Relaxed structures: Rb2NaLaF6

In Rb2NaLaF6, every Rb atom was replaced by K, Cs or Tl. Each began in the structure of Rb2NaLaF6, and the atoms and the lattice relaxed within its symmetry.

Rb2NaLaF6 (I4/m), relaxed in r2SCAN (GPAW):
{"group": "I4/m", "cell": {"a": 6.343, "c": 9.263}, "sites": [["F", "4e", 0, 0, 0.2493], ["F", "8h", 0.1896, 0.3076, 0], ["La", "2b", 0, 0, 0.5], ["Na", "2a", 0, 0, 0], ["Rb", "4d", 0, 0.5, 0.25]]}

K2NaLaF6 (I4/m), unstable to distortion according to a learned potential, relaxed in r2SCAN (GPAW):
{"group": "I4/m", "cell": {"a": 6.224, "c": 9.176}, "sites": [["F", "4e", 0, 0, 0.2476], ["F", "8h", 0.1704, 0.3267, 0], ["K", "4d", 0, 0.5, 0.25], ["La", "2b", 0, 0, 0.5], ["Na", "2a", 0, 0, 0]]}

Cs2NaLaF6 (I4/m), relaxed in PBEsol (VASP):
{"group": "I4/m", "cell": {"a": 6.518, "c": 9.218}, "sites": [["Cs", "4d", 0, 0.5, 0.25], ["F", "4e", 0, 0, 0.2505], ["F", "8h", 0.2468, 0.7478, 0.5], ["La", "2b", 0, 0, 0.5], ["Na", "2a", 0, 0, 0]]}

Cs2NaLaF6 (I4/m), relaxed in r2SCAN (GPAW):
{"group": "I4/m", "cell": {"a": 6.545, "c": 9.261}, "sites": [["Cs", "4d", 0, 0.5, 0.25], ["F", "4e", 0, 0, 0.2493], ["F", "8h", 0.249, 0.2495, 0], ["La", "2b", 0, 0, 0.5], ["Na", "2a", 0, 0, 0]]}

Tl2NaLaF6 (I4/m), unstable to distortion according to a learned potential, relaxed in r2SCAN (GPAW):
{"group": "I4/m", "cell": {"a": 6.298, "c": 9.234}, "sites": [["F", "4e", 0, 0, 0.2484], ["F", "8h", 0.1797, 0.3161, 0], ["La", "2b", 0, 0, 0.5], ["Na", "2a", 0, 0, 0], ["Tl", "4d", 0, 0.5, 0.25]]}

Cs2NaLaF6 (I4/m), held on the lattice of Rb2NaLaF6, relaxed in PBEsol (VASP):
{"group": "I4/m", "cell": {"a": 6.336, "c": 9.227}, "sites": [["Cs", "4d", 0, 0.5, 0.25], ["F", "4e", 0, 0, 0.2506], ["F", "8h", 0.2204, 0.2735, 0], ["La", "2b", 0, 0, 0.5], ["Na", "2a", 0, 0, 0]]}

Cs2NaLaF6 (I4/m), held on the lattice of Rb2NaLaF6, relaxed in r2SCAN (GPAW):
{"group": "I4/m", "cell": {"a": 6.343, "c": 9.263}, "sites": [["Cs", "4d", 0, 0.5, 0.25], ["F", "4e", 0, 0, 0.2491], ["F", "8h", 0.2333, 0.2564, 0], ["La", "2b", 0, 0, 0.5], ["Na", "2a", 0, 0, 0]]}
